Relaxed point defects in NaNbS6 (Cc)

Each is one defect in a periodic cell, named by the atoms that it adds and removes. Nearby atoms may have rearranged, and its site needn't be the most stable one. Unless it was free, the lattice is the bulk crystal's, which may come from another functional.

One Nb vacancy (Na6Nb5S36, charge +1, atomic moments summing to 1.3 μB), relaxed in r2SCAN+rVV10:
47
Lattice="-2.8128 6.295 -7.1418 2.8128 6.295 7.1418 8.3277 0 -7.1454" pbc="T T T"
S 3.704 6.689 -9.3
Nb 1.204 6.483 -8.895
S 6.964 4.406 -8.73
S 7.598 8.736 -8.415
S 6.268 5.769 -7.442
S -0.882 5.916 -7.308
S 5.429 1.777 -7.118
Na 4.506 8.453 -7.132
S 5.832 11.17 -7.11
S 2.143 4.908 -7.022
S 1.643 8.079 -6.966
S 6.974 12.21 -5.767
S 3.239 5.938 -5.629
S 7.732 4.291 -5.322
Nb 0.737 6.108 -5.265
S 6.618 8.175 -5.172
S 2.986 1.823 -5.149
S -0.785 8.066 -5.058
S 3.55 10.116 -4.805
S -0.112 3.793 -4.716
S 6.132 6.695 -3.93
S -1.405 6.593 -3.787
Na 0.678 10.452 -3.764
Na 7.864 10.446 -3.723
S 8.639 4.353 -3.579
S 5.4 1.428 -3.533
Na 4.088 4.153 -3.488
S 9.193 7.639 -3.517
S 4.924 10.833 -3.457
S 1.18 4.527 -3.309
S 1.529 7.692 -3.328
S 10.263 6.748 -2.113
Nb 7.768 6.412 -1.883
S 2.542 6.786 -1.808
S 6.239 4.465 -1.619
Nb 0.076 6.398 -1.62
S 2.506 10.783 -1.515
S 6.953 8.739 -1.395
S 3.106 2.485 -1.197
S 5.676 5.949 -0.313
Na 0.195 2.073 -0.08
Na 3.641 8.467 0.185
S 1.154 4.885 0.319
S 0.171 8.089 0.386
S 2.458 5.833 1.444
Nb 7.279 6.118 1.766
S 5.195 6.694 3.34

One Nb vacancy (Na6Nb5S36, charge +3), relaxed in r2SCAN+rVV10:
47
Lattice="-2.8128 6.295 -7.1418 2.8128 6.295 7.1418 8.3277 0 -7.1454" pbc="T T T"
S 3.692 6.687 -9.284
Nb 1.207 6.489 -8.888
S 6.912 4.489 -8.617
S 6.345 5.993 -7.409
S -0.899 5.897 -7.295
S 5.469 1.74 -7.227
Na 4.439 8.358 -7.051
S 5.873 11.069 -7.098
S 2.127 4.914 -6.996
S 1.607 8.069 -6.93
S 6.978 12.203 -5.803
S 3.197 5.927 -5.577
S 3.023 1.755 -5.216
Nb 0.691 6.114 -5.232
S 6.617 8.088 -5.181
S 7.141 4.645 -5.086
S -0.799 8.099 -5.016
S 3.612 10.053 -4.784
S -0.16 3.799 -4.656
S 6.189 6.495 -4.075
Na 0.913 10.46 -3.967
Na 7.932 10.568 -3.754
S -1.411 6.631 -3.737
S 5.41 1.382 -3.56
S 8.501 4.447 -3.641
Na 4.011 4.001 -3.516
S 9.128 7.603 -3.474
S 4.957 10.818 -3.429
S 1.15 4.515 -3.263
S 1.606 7.738 -3.306
S 10.184 6.793 -2.037
Nb 7.742 6.226 -1.871
S 2.619 6.838 -1.827
S 6.173 4.338 -1.581
Nb 0.122 6.401 -1.633
S 7.152 8.637 -1.618
S 2.527 10.806 -1.52
S -0.43 8.826 -1.422
S 3.099 2.482 -1.183
S 5.675 5.878 -0.316
Na 0.308 2.162 -0.121
S 0.528 8.176 0.151
Na 3.664 8.593 0.221
S 1.114 4.902 0.29
S 2.021 5.82 1.759
Nb 7.299 6.034 1.761
S 5.209 6.68 3.322

One Nb vacancy (Na6Nb5S36, charge -1), loosely relaxed in r2SCAN+rVV10:
47
Lattice="-2.8128 6.295 -7.1418 2.8128 6.295 7.1418 8.3277 0 -7.1454" pbc="T T T"
S 3.745 6.791 -9.345
Nb 1.249 6.517 -8.894
S 6.877 4.387 -8.821
S 7.632 8.754 -8.331
S 6.166 5.825 -7.568
S -0.836 5.934 -7.311
Na 4.589 8.498 -7.213
S 5.355 1.813 -7.097
S 2.199 4.969 -7.005
S 1.68 8.105 -6.954
S 8.494 8.008 -6.678
S 6.984 12.21 -5.768
S 3.268 5.994 -5.588
S 7.772 4.153 -5.222
Nb 0.756 6.127 -5.248
S 6.636 8.17 -5.214
S 2.949 1.815 -5.123
S -0.791 8.057 -5.088
S -0.049 3.801 -4.762
S 3.618 10.111 -4.775
S 6.176 6.707 -3.926
S -1.423 6.578 -3.815
Na 7.865 10.325 -3.713
S 5.369 1.479 -3.563
Na 4.108 4.199 -3.48
S 8.677 4.306 -3.472
S 9.212 7.651 -3.524
S 4.988 10.869 -3.446
S 1.168 4.544 -3.293
S 1.489 7.716 -3.293
Nb 7.809 6.489 -1.903
S 2.461 6.796 -1.74
S 6.279 4.514 -1.636
Nb -0.007 6.378 -1.604
S 2.575 10.791 -1.507
S 6.786 8.751 -1.321
S 3.15 2.506 -1.192
S 5.662 5.927 -0.273
Na 0.032 2.052 -0.09
S 8.633 4.925 0.009
Na 3.798 8.467 0.066
S 1.02 4.764 0.25
S 2.545 5.551 1.232
Nb 7.284 6.139 1.764
S 5.198 6.663 3.355
Na 3.254 4.26 3.573
S 2.021 6.669 4.994

One Nb vacancy (Na6Nb5S36, charge -3), relaxed in r2SCAN+rVV10:
47
Lattice="-2.8128 6.295 -7.1418 2.8128 6.295 7.1418 8.3277 0 -7.1454" pbc="T T T"
S 3.74 6.796 -9.297
S 6.893 4.487 -8.88
Nb 1.232 6.541 -8.901
S 7.576 8.81 -8.587
S 6.338 5.915 -7.496
S -0.868 5.99 -7.359
Na 8.283 2.213 -7.252
Na 4.818 8.445 -7.159
S 2.125 4.912 -7.07
S 5.426 1.786 -7.029
S 5.884 11.213 -7.032
S 1.718 8.078 -6.948
S 3.264 5.898 -5.682
S 7.035 12.248 -5.686
Nb 0.749 6.113 -5.293
S 7.647 4.568 -5.207
S 2.978 1.88 -5.129
S -0.757 8.093 -5.097
S 6.463 7.934 -5.047
S -0.149 3.776 -4.833
S 3.581 10.191 -4.748
S -1.363 6.59 -3.83
Na 7.877 10.067 -3.826
S 8.96 7.437 -3.708
S 5.854 6.657 -3.562
S 5.402 1.518 -3.513
S 8.471 4.176 -3.425
Na 4.189 4.31 -3.412
S 1.16 4.477 -3.409
S 4.98 10.884 -3.426
S 1.685 7.609 -3.348
S 2.675 6.478 -1.95
Nb 7.763 6.426 -1.838
Nb 0.117 6.437 -1.657
S 2.516 10.854 -1.573
S 6.312 4.418 -1.428
S 6.865 8.744 -1.248
S 3.18 2.551 -1.149
S 5.714 5.941 -0.182
S 0.568 8.237 0.021
Na 3.511 8.222 0.137
S 1.017 4.854 0.339
S 2.672 5.525 1.22
Nb 7.317 6.187 1.82
S 5.203 6.746 3.364
Na 3.037 4.34 3.701
S 1.944 6.774 4.918

One Nb vacancy (Na6Nb5S36, charge -5), loosely relaxed in r2SCAN+rVV10:
47
Lattice="-2.8128 6.295 -7.1418 2.8128 6.295 7.1418 8.3277 0 -7.1454" pbc="T T T"
S 3.784 6.709 -9.227
S 6.826 4.588 -8.981
Nb 1.264 6.464 -8.834
S 7.532 8.907 -8.732
S 6.394 5.939 -7.476
S -0.855 5.973 -7.348
Na 4.933 8.462 -7.226
S 5.481 1.806 -6.974
S 2.151 4.872 -6.982
S 5.922 11.257 -6.999
S 1.77 8.058 -6.932
S 3.304 5.9 -5.632
S 7.07 12.293 -5.634
Nb 0.765 6.14 -5.271
S -0.781 8.114 -5.179
S 6.615 7.837 -5.111
S 3.061 1.967 -4.952
S 6.918 3.687 -4.904
S -0.138 3.789 -4.794
S 3.628 10.188 -4.758
S -1.368 6.614 -3.877
Na 7.908 10.028 -3.937
S 8.907 7.328 -3.802
Na 4.488 4.344 -3.479
S 5.404 1.449 -3.386
S 1.176 4.527 -3.37
S 5.755 6.94 -3.449
S 1.686 7.674 -3.371
S 5.02 10.843 -3.408
S 8.074 3.894 -3.258
S 10.243 6.761 -2.228
S 2.667 6.54 -1.898
Nb 7.746 6.505 -1.776
Nb 0.146 6.503 -1.671
S 6.565 4.391 -1.528
S 2.523 10.803 -1.532
S 6.92 8.756 -1.205
S 3.236 2.509 -1.137
Na -0.046 2.507 -0.132
S 5.746 5.999 -0.079
S 0.487 8.42 -0.053
S 0.919 5.102 0.322
Na 3.595 8.117 0.267
S 2.947 5.358 0.633
Nb 7.338 6.203 1.859
Na 2.622 4.546 3.326
S 5.256 6.735 3.417

One Nb vacancy (Na6Nb5S36, charge +2, atomic moments summing to 0.7 μB), relaxed in r2SCAN+rVV10:
47
Lattice="-2.8128 6.295 -7.1418 2.8128 6.295 7.1418 8.3277 0 -7.1454" pbc="T T T"
S 3.695 6.659 -9.308
Nb 1.198 6.49 -8.901
S 7.017 4.425 -8.721
S 7.533 8.739 -8.451
S 6.284 5.754 -7.431
S -0.888 5.926 -7.296
S 5.49 1.786 -7.213
Na 4.481 8.399 -7.105
S 5.821 11.109 -7.093
S 2.138 4.895 -7.041
S 1.65 8.069 -6.964
S 8.444 8.168 -6.782
S 6.96 12.212 -5.798
S 3.239 5.915 -5.643
S 7.773 4.236 -5.316
Nb 0.747 6.105 -5.262
S 3.018 1.825 -5.196
S 6.568 8.146 -5.116
S -0.745 8.078 -5.05
S 3.512 10.117 -4.813
S -0.103 3.791 -4.673
S 6.116 6.595 -3.958
S -1.379 6.617 -3.78
Na 0.695 10.456 -3.782
Na 7.931 10.518 -3.811
S 5.415 1.405 -3.55
Na 4.08 4.115 -3.53
S 8.587 4.235 -3.52
S 9.177 7.565 -3.544
S 4.898 10.824 -3.469
S 1.203 4.544 -3.288
S 1.552 7.697 -3.314
S 10.185 6.82 -2.04
Nb 7.74 6.279 -1.906
S 2.558 6.794 -1.788
S 6.166 4.401 -1.584
Nb 0.09 6.429 -1.608
S 7.177 8.678 -1.611
S 2.479 10.809 -1.525
S 3.118 2.502 -1.189
S 5.669 5.956 -0.336
Na 0.335 2.122 -0.109
Na 3.592 8.529 0.2
S 1.159 5.021 0.455
S 2.267 6.072 1.702
Nb 7.273 6.089 1.753
S 5.205 6.726 3.322

One Nb vacancy (Na6Nb5S36, charge -2, atomic moments summing to 0.6 μB), loosely relaxed in r2SCAN+rVV10:
47
Lattice="-2.8128 6.295 -7.1418 2.8128 6.295 7.1418 8.3277 0 -7.1454" pbc="T T T"
S 3.742 6.788 -9.311
S 6.935 4.42 -8.905
Nb 1.234 6.522 -8.902
S 7.541 8.766 -8.561
S 6.291 5.833 -7.584
S -0.861 5.973 -7.36
Na 4.735 8.438 -7.172
S 2.148 4.921 -7.06
S 5.438 1.782 -7.016
S 1.7 8.09 -6.967
S 5.886 11.203 -7.047
S 3.274 5.928 -5.676
S 7.038 12.226 -5.694
S 7.68 4.562 -5.265
Nb 0.755 6.129 -5.304
S 2.963 1.842 -5.13
S -0.776 8.094 -5.103
S 6.505 7.997 -5.047
S -0.121 3.79 -4.831
S 3.619 10.145 -4.747
S -1.372 6.579 -3.854
Na 7.898 10.165 -3.785
S 5.894 6.753 -3.599
S 9.056 7.507 -3.613
S 5.392 1.504 -3.521
S 8.471 4.236 -3.46
Na 4.16 4.303 -3.408
S 1.175 4.502 -3.407
S 1.63 7.644 -3.357
S 4.999 10.874 -3.418
S 2.637 6.568 -1.928
Nb 7.793 6.448 -1.812
Nb 0.089 6.405 -1.675
S 2.525 10.818 -1.551
S 6.312 4.445 -1.479
S 3.155 2.534 -1.174
S 6.875 8.75 -1.222
S 5.711 5.937 -0.197
Na -0.001 2.187 -0.122
S 0.407 8.168 0.122
Na 3.48 8.25 0.188
S 1.034 4.851 0.339
S 2.646 5.577 1.248
Nb 7.32 6.163 1.814
S 5.211 6.692 3.353
Na 3.064 4.306 3.687
S 1.987 6.733 4.961

One Nb vacancy (Na6Nb5S36, charge -4, atomic moments summing to 0.7 μB), loosely relaxed in r2SCAN+rVV10:
47
Lattice="-2.8128 6.295 -7.1418 2.8128 6.295 7.1418 8.3277 0 -7.1454" pbc="T T T"
S 3.77 6.783 -9.276
S 6.886 4.521 -8.935
Nb 1.245 6.525 -8.881
S 7.615 8.846 -8.566
S 6.358 5.914 -7.509
S -0.87 6.019 -7.372
Na 4.9 8.469 -7.218
S 2.127 4.906 -7.054
S 5.482 1.803 -6.97
S 5.848 11.236 -7.013
S 1.747 8.074 -6.948
S 3.279 5.91 -5.688
S 7.054 12.234 -5.681
Nb 0.748 6.136 -5.303
S 3.006 1.93 -5.069
S 6.557 7.904 -5.097
S -0.763 8.122 -5.124
S 7.245 3.909 -4.909
S -0.155 3.787 -4.839
S 3.603 10.192 -4.728
S -1.37 6.612 -3.864
Na 7.923 10.038 -3.899
S 8.885 7.351 -3.776
Na 4.59 4.36 -3.649
S 5.402 1.498 -3.468
S 5.743 6.947 -3.456
S 1.178 4.503 -3.436
S 1.684 7.646 -3.39
S 5.004 10.885 -3.409
S 8.305 4.06 -3.216
S 10.207 6.75 -2.236
S 2.679 6.515 -1.998
Nb 7.721 6.481 -1.788
Nb 0.143 6.452 -1.698
S 2.488 10.867 -1.582
S 6.332 4.494 -1.378
S 3.23 2.559 -1.156
S 6.939 8.787 -1.196
Na -0.025 2.255 -0.108
S 5.684 6.023 -0.101
S 0.602 8.227 0.034
S 0.982 4.877 0.167
Na 3.507 8.15 0.184
S 2.705 5.435 1.054
Nb 7.323 6.209 1.851
S 5.212 6.761 3.381
Na 2.849 4.384 3.62

One S vacancy (Na6Nb6S35, charge +2), loosely relaxed in r2SCAN+rVV10:
47
Lattice="-2.8128 6.295 -7.1418 2.8128 6.295 7.1418 8.3277 0 -7.1454" pbc="T T T"
S 3.674 6.653 -9.219
Nb 1.142 6.507 -8.846
S 7.096 4.448 -8.671
S 7.721 8.751 -8.432
S 6.479 5.903 -7.384
S -0.931 5.982 -7.289
Na 4.589 8.452 -7.137
S 5.469 1.772 -7.033
S 2.109 4.956 -6.975
S 1.614 8.128 -6.951
S 5.868 11.202 -7.005
S 3.252 6.001 -5.661
S 6.995 12.253 -5.674
Nb 7.999 6.053 -5.322
Nb 0.722 6.165 -5.235
S 2.987 1.859 -5.125
S 6.576 8.087 -5.065
S -0.798 8.104 -4.971
S -0.047 3.82 -4.782
S 7.223 3.768 -4.812
S 3.556 10.149 -4.787
S -1.329 6.596 -3.692
S 5.986 6.685 -3.685
Na 4.278 4.187 -3.62
S 9.192 7.577 -3.603
Na 7.871 10.449 -3.581
S 8.623 4.494 -3.506
S 5.37 1.417 -3.407
S 1.259 4.495 -3.383
S 4.89 10.83 -3.401
S 1.709 7.68 -3.304
S 10.269 6.555 -2.205
S 2.828 6.573 -2.027
Nb 7.754 6.454 -1.772
Nb 0.314 6.417 -1.604
S 6.235 4.487 -1.507
S 2.431 10.842 -1.491
S 6.948 8.778 -1.27
S 3.095 2.536 -1.179
S 5.672 5.968 -0.211
Na 3.89 8.492 -0.161
Na 0.166 2.345 -0.059
S 0.695 8.162 0.127
S 1.396 5.174 0.473
Nb 7.287 6.157 1.838
Na 3.334 4.334 3.322
S 5.167 6.721 3.328

One S vacancy (Na6Nb6S35, charge -2), loosely relaxed in r2SCAN+rVV10:
47
Lattice="-2.8128 6.295 -7.1418 2.8128 6.295 7.1418 8.3277 0 -7.1454" pbc="T T T"
Na 4.993 4.208 -10.504
S 3.693 6.737 -9.288
S 7.269 4.335 -9.08
Nb 1.165 6.525 -8.869
S 7.598 8.689 -8.475
S -0.896 5.962 -7.255
S 6.37 5.962 -7.175
S 2.189 4.98 -7.079
Na 4.854 8.372 -7.111
S 5.834 11.164 -7.051
S 5.47 1.741 -6.992
S 1.664 8.128 -6.976
S 3.347 6.033 -5.759
S 6.974 12.156 -5.673
Nb 7.856 6.168 -5.43
Nb 0.816 6.095 -5.267
S 2.963 1.785 -5.178
S -0.831 7.981 -4.997
S 6.642 8.353 -4.852
S 0.161 3.71 -4.791
S 7.125 3.85 -4.795
S 3.534 10.11 -4.747
Na 4.356 4.242 -3.69
S -1.253 6.339 -3.666
S 5.989 6.825 -3.662
S 9.103 7.663 -3.571
S 5.33 1.423 -3.499
S 1.499 4.512 -3.477
S 8.569 4.567 -3.518
S 1.647 7.653 -3.363
S 4.875 10.841 -3.378
S 10.251 6.619 -2.211
S 2.812 6.636 -2.016
Nb 7.749 6.472 -1.774
Nb 0.288 6.345 -1.583
S 6.244 4.481 -1.533
S 2.454 10.839 -1.509
S 3.105 2.543 -1.187
S 6.899 8.769 -1.168
S 5.643 5.916 -0.194
Na 0.221 2.656 -0.052
Na 3.69 8.494 -0.059
S 0.593 8.157 0.144
S 1.396 5.186 0.521
Nb 7.278 6.103 1.823
S 5.139 6.689 3.333
Na 3.147 4.112 3.534

One S vacancy (Na6Nb6S35, charge -4), loosely relaxed in r2SCAN+rVV10:
47
Lattice="-2.8128 6.295 -7.1418 2.8128 6.295 7.1418 8.3277 0 -7.1454" pbc="T T T"
Na 5.156 4.353 -10.771
S 3.71 6.638 -9.312
Nb 1.089 6.355 -8.933
S 7.089 4.51 -8.736
S 7.549 8.677 -8.471
S -0.857 5.745 -7.331
S 6.536 5.913 -7.35
S 5.626 1.802 -7.204
Na 4.555 8.405 -7.155
S 1.556 8.09 -7.066
S 2.132 4.905 -6.957
S 3.273 6.058 -5.664
S 6.972 12.288 -5.735
S 3.152 2.073 -5.514
Nb 8.176 6.1 -5.347
Nb 0.694 6.164 -5.26
S -1.107 7.694 -5.07
S 6.7 8.109 -5.1
S 7.224 3.826 -4.85
S 3.534 10.14 -4.896
S -0.408 3.984 -4.697
S 6.093 6.681 -3.753
Na 4.056 4.137 -3.651
S 8.609 4.449 -3.472
S 9.193 7.615 -3.525
S 1.486 7.737 -3.463
Na 0.635 10.438 -3.488
S 4.911 10.795 -3.526
S 5.325 1.451 -3.449
S 1.148 4.539 -3.384
S 2.887 6.853 -2.198
Nb 7.773 6.499 -1.789
Nb 0.413 6.406 -1.679
S 6.081 4.61 -1.501
S 2.949 2.347 -1.301
S 7.068 8.879 -1.344
S 2.664 10.45 -1.318
S 5.644 6.227 -0.211
Na 0.222 2.082 -0.144
S 1.249 4.871 0.077
S 8.568 4.949 0.127
S 0.631 8.19 0.129
Na 3.537 8.401 0.402
S 2.393 5.891 1.453
Nb 7.158 6.261 1.848
S 5.107 6.398 3.55
S 1.997 6.503 4.922

One S vacancy (Na6Nb6S35, charge +1, atomic moments summing to 0.7 μB), loosely relaxed in r2SCAN+rVV10:
47
Lattice="-2.8128 6.295 -7.1418 2.8128 6.295 7.1418 8.3277 0 -7.1454" pbc="T T T"
S 3.684 6.681 -9.235
Nb 1.161 6.512 -8.856
S 7.107 4.45 -8.667
S 7.734 8.759 -8.421
S 6.476 5.91 -7.387
S -0.919 5.976 -7.28
Na 4.569 8.452 -7.116
S 5.461 1.766 -7.028
S 2.114 4.957 -7
S 1.619 8.126 -6.953
S 5.86 11.196 -7.034
S 3.264 5.984 -5.664
S 6.988 12.231 -5.683
Nb 7.999 6.061 -5.332
Nb 0.74 6.153 -5.238
S 2.981 1.842 -5.13
S 6.578 8.098 -5.067
S -0.783 8.099 -4.976
S -0.064 3.818 -4.761
S 7.213 3.775 -4.807
S 3.547 10.137 -4.778
S -1.322 6.599 -3.685
S 5.987 6.687 -3.691
Na 4.24 4.174 -3.596
S 9.177 7.588 -3.617
Na 7.882 10.45 -3.573
S 8.623 4.501 -3.512
S 5.366 1.417 -3.444
S 1.261 4.503 -3.368
S 4.897 10.826 -3.4
S 1.703 7.689 -3.324
S 10.263 6.579 -2.209
S 2.827 6.609 -2.019
Nb 7.751 6.464 -1.776
Nb 0.321 6.419 -1.605
S 6.231 4.491 -1.522
S 2.449 10.842 -1.493
S 6.933 8.783 -1.263
S 3.082 2.529 -1.181
S 5.664 5.958 -0.206
Na 3.91 8.517 -0.159
Na 0.171 2.34 -0.047
S 0.706 8.166 0.146
S 1.379 5.151 0.469
Nb 7.289 6.14 1.831
S 5.163 6.71 3.339
Na 3.341 4.306 3.359

One S vacancy (Na6Nb6S35, charge -1, atomic moments summing to 0.8 μB), loosely relaxed in r2SCAN+rVV10:
47
Lattice="-2.8128 6.295 -7.1418 2.8128 6.295 7.1418 8.3277 0 -7.1454" pbc="T T T"
S 3.701 6.669 -9.269
Nb 1.177 6.492 -8.862
S 7.122 4.472 -8.744
S 7.705 8.763 -8.386
S 6.445 5.876 -7.396
S -0.904 5.974 -7.271
Na 4.709 8.416 -7.188
S 5.842 11.198 -7.063
S 5.447 1.768 -7.005
S 2.119 4.922 -7.032
S 1.681 8.098 -6.968
S 3.295 5.934 -5.698
S 6.98 12.204 -5.693
Nb 7.966 6.121 -5.384
Nb 0.78 6.129 -5.244
S 2.964 1.818 -5.13
S -0.751 8.088 -5.006
S 6.53 8.179 -5.028
S 7.203 3.783 -4.801
S 3.534 10.132 -4.788
S -0.046 3.793 -4.736
S -1.293 6.593 -3.693
S 5.973 6.73 -3.692
Na 4.264 4.193 -3.598
S 9.082 7.648 -3.608
Na 7.894 10.419 -3.578
S 5.363 1.4 -3.468
S 8.619 4.54 -3.52
S 1.306 4.515 -3.363
S 1.713 7.68 -3.379
S 4.888 10.813 -3.408
S 10.245 6.686 -2.211
S 2.843 6.628 -2.032
Nb 7.741 6.49 -1.785
Nb 0.368 6.416 -1.593
S 6.238 4.499 -1.532
S 2.454 10.83 -1.491
S 3.133 2.515 -1.186
S 6.9 8.797 -1.216
S 5.648 5.947 -0.202
Na 0.237 2.531 -0.03
Na 3.724 8.474 -0.029
S 0.694 8.12 0.205
S 1.429 5.118 0.409
Nb 7.282 6.125 1.824
S 5.155 6.69 3.356
Na 3.226 4.198 3.553

One S vacancy (Na6Nb6S35, charge -3, atomic moments summing to 0.8 μB), loosely relaxed in r2SCAN+rVV10:
47
Lattice="-2.8128 6.295 -7.1418 2.8128 6.295 7.1418 8.3277 0 -7.1454" pbc="T T T"
Na 5.109 4.361 -10.754
S 3.693 6.663 -9.318
Nb 1.07 6.342 -8.971
S 7.081 4.574 -8.697
S 7.672 8.762 -8.356
S -0.87 5.664 -7.398
S 6.519 5.966 -7.306
S 5.604 1.84 -7.223
S 1.515 8.068 -7.078
Na 4.517 8.431 -7.148
S 2.157 4.873 -7.02
S 3.265 6.023 -5.702
S 6.967 12.32 -5.728
S 3.163 2.102 -5.48
Nb 0.711 6.124 -5.37
Nb 8.183 6.114 -5.311
S 6.688 8.122 -5.093
S -1.072 7.586 -4.996
S 3.52 10.156 -4.92
S 7.24 3.821 -4.818
S -0.367 3.979 -4.73
S 6.102 6.674 -3.761
Na 4.074 4.127 -3.649
S 4.906 10.802 -3.557
S 5.294 1.469 -3.45
S 8.629 4.459 -3.45
S 9.209 7.637 -3.5
S 1.46 7.703 -3.526
Na 0.656 10.444 -3.494
S 1.116 4.592 -3.412
S 2.84 6.824 -2.234
Nb 7.774 6.509 -1.785
Nb 0.381 6.462 -1.626
S 6.084 4.614 -1.503
S 7.038 8.892 -1.367
S 2.686 10.404 -1.371
S 2.885 2.309 -1.29
S 5.64 6.223 -0.227
Na 0.198 2.028 -0.045
S 1.241 4.858 0.119
S 8.576 4.974 0.132
S 0.724 8.14 0.204
Na 3.622 8.372 0.336
S 2.398 5.884 1.458
Nb 7.152 6.28 1.838
S 5.096 6.4 3.526
S 2.005 6.516 4.94

One interstitial Na atom (Na7Nb6S36, charge +1), relaxed in r2SCAN+rVV10:
49
Lattice="-2.8128 6.295 -7.1418 2.8128 6.295 7.1418 8.3277 0 -7.1454" pbc="T T T"
Na 4.816 4.322 -10.212
S 3.645 6.794 -9.309
Nb 1.141 6.521 -8.914
S 7.136 4.388 -8.661
S 7.748 8.721 -8.375
S 6.536 5.874 -7.377
S -0.948 5.967 -7.348
Na 8.302 2.13 -7.126
S 2.089 4.923 -7.129
Na 4.537 8.437 -7.094
S 5.269 1.81 -7.012
S 1.604 8.095 -6.989
S 5.783 11.215 -7.037
Na 8.672 10.384 -6.092
S 3.256 5.914 -5.775
S 6.878 12.312 -5.668
Nb 0.745 6.091 -5.338
Nb 8.162 6.095 -5.319
S 6.626 8.075 -5.154
S 2.863 1.811 -5.133
S -0.827 8.02 -5.086
S -0.014 3.705 -4.83
S 7.286 3.787 -4.772
S 3.468 10.119 -4.802
S -1.372 6.53 -3.787
S 6.054 6.64 -3.806
Na 4.212 4.188 -3.648
Na 0.453 10.423 -3.627
S 5.262 1.458 -3.526
S 1.647 7.643 -3.498
S 9.041 7.719 -3.478
S 4.835 10.82 -3.453
S 1.27 4.487 -3.441
S 8.642 4.512 -3.415
S 2.817 6.606 -2.18
S 10.192 6.707 -2.126
Nb 0.297 6.373 -1.773
Nb 7.675 6.466 -1.759
S 2.444 10.821 -1.571
S 6.192 4.466 -1.549
S 3.063 2.51 -1.213
S 6.691 8.742 -1.228
S 5.563 5.901 -0.233
Na 3.814 8.401 -0.162
S 1.23 4.852 0.116
S 0.815 7.948 0.108
S 2.359 5.921 1.444
Nb 7.167 6.139 1.814
S 5.085 6.689 3.362

One interstitial Nb atom (Na6Nb7S36, charge +1), loosely relaxed in r2SCAN+rVV10:
49
Lattice="-2.8128 6.295 -7.1418 2.8128 6.295 7.1418 8.3277 0 -7.1454" pbc="T T T"
Na 5.106 4.187 -10.689
S 3.657 6.481 -9.373
Nb 1.137 6.375 -8.923
S 7.095 4.306 -8.592
S 7.566 9.205 -8.001
S 6.65 5.943 -7.437
S -0.904 6.513 -7.268
Na 4.635 8.377 -7.207
S 1.725 8.017 -7.058
S 1.998 4.873 -6.981
Na 8.22 2.195 -6.865
S 5.115 1.814 -6.836
S 7.494 12.007 -6.093
S 3.143 5.93 -5.659
Nb 8.198 6.179 -5.322
Nb 0.645 6.114 -5.215
S 6.699 8.172 -5.136
S 2.624 1.824 -4.905
S 3.472 10.042 -4.905
S 7.23 3.901 -4.773
S -0.722 8.214 -4.762
S 6.106 6.731 -3.812
S 4.894 10.778 -3.655
S 5.414 1.238 -3.625
Na 4.193 4.252 -3.602
S -1.295 6.697 -3.536
S 1.319 4.352 -3.372
S 8.604 4.573 -3.411
S 1.658 7.661 -3.366
S 9.066 7.732 -3.396
S 3.008 6.733 -2.169
Nb 0.536 6.013 -1.914
S 10.125 6.746 -1.949
S 2.58 10.454 -1.767
Nb 7.647 6.514 -1.678
S 6.192 4.491 -1.552
S 3.308 2.469 -1.365
S 6.695 8.783 -1.177
S 5.48 5.898 -0.252
S 0.725 7.951 -0.116
Na 3.824 8.412 -0.116
Nb 0.998 10.599 0.061
S 1.36 4.827 0.221
S 8.513 5.015 0.287
S 2.389 6.063 1.48
Nb 6.844 6.139 1.901
S 2.169 10.074 1.928
S 4.95 6.592 3.535
Na 3.199 4.236 3.579

One interstitial Nb atom (Na6Nb7S36, charge +3), loosely relaxed in r2SCAN+rVV10:
49
Lattice="-2.8128 6.295 -7.1418 2.8128 6.295 7.1418 8.3277 0 -7.1454" pbc="T T T"
Na 4.87 4.297 -10.555
S 3.631 6.648 -9.322
Nb 1.154 6.461 -8.756
S 7.255 4.314 -8.636
S 7.444 8.617 -8.597
S 6.382 5.761 -7.491
Na 4.627 8.394 -7.419
S 5.964 11.109 -7.15
S 5.431 1.761 -7.06
S -0.835 5.88 -7.14
S 2.166 4.835 -7.009
S 1.813 7.978 -6.826
S 3.372 5.802 -5.688
S 7.073 12.109 -5.742
Nb 7.636 6.24 -5.371
Nb 0.879 6.085 -5.261
S -0.768 7.963 -5.018
S 6.008 8.061 -5.038
S 7.278 3.825 -4.899
S 3.268 10.403 -4.807
S 0.147 3.525 -4.576
S -1.248 6.392 -3.805
S 8.662 8.006 -3.822
S 8.699 4.699 -3.722
S 5.826 6.557 -3.652
S 5.277 1.302 -3.554
Na 4.281 3.999 -3.639
S 1.709 7.672 -3.405
Na 0.509 10.322 -3.39
S 4.707 10.87 -3.401
S 1.459 4.509 -3.278
S 2.777 6.639 -2.004
Nb 7.825 6.457 -1.887
S 6.426 4.389 -1.721
Nb 0.284 6.406 -1.692
S 2.498 10.746 -1.365
S 6.851 8.71 -1.257
S 3.27 2.511 -0.965
S 5.825 5.813 -0.391
Na 4.021 8.462 -0.32
Na 0.159 2.03 0.002
S 0.339 8.177 0.111
S 1.204 5.104 0.382
S 2.915 6.008 1.144
Nb 7.419 5.987 1.658
S 5.679 7.832 1.991
Nb 2.601 7.444 3.031
S 4.876 7.132 3.763
S 2.145 6.373 5.109
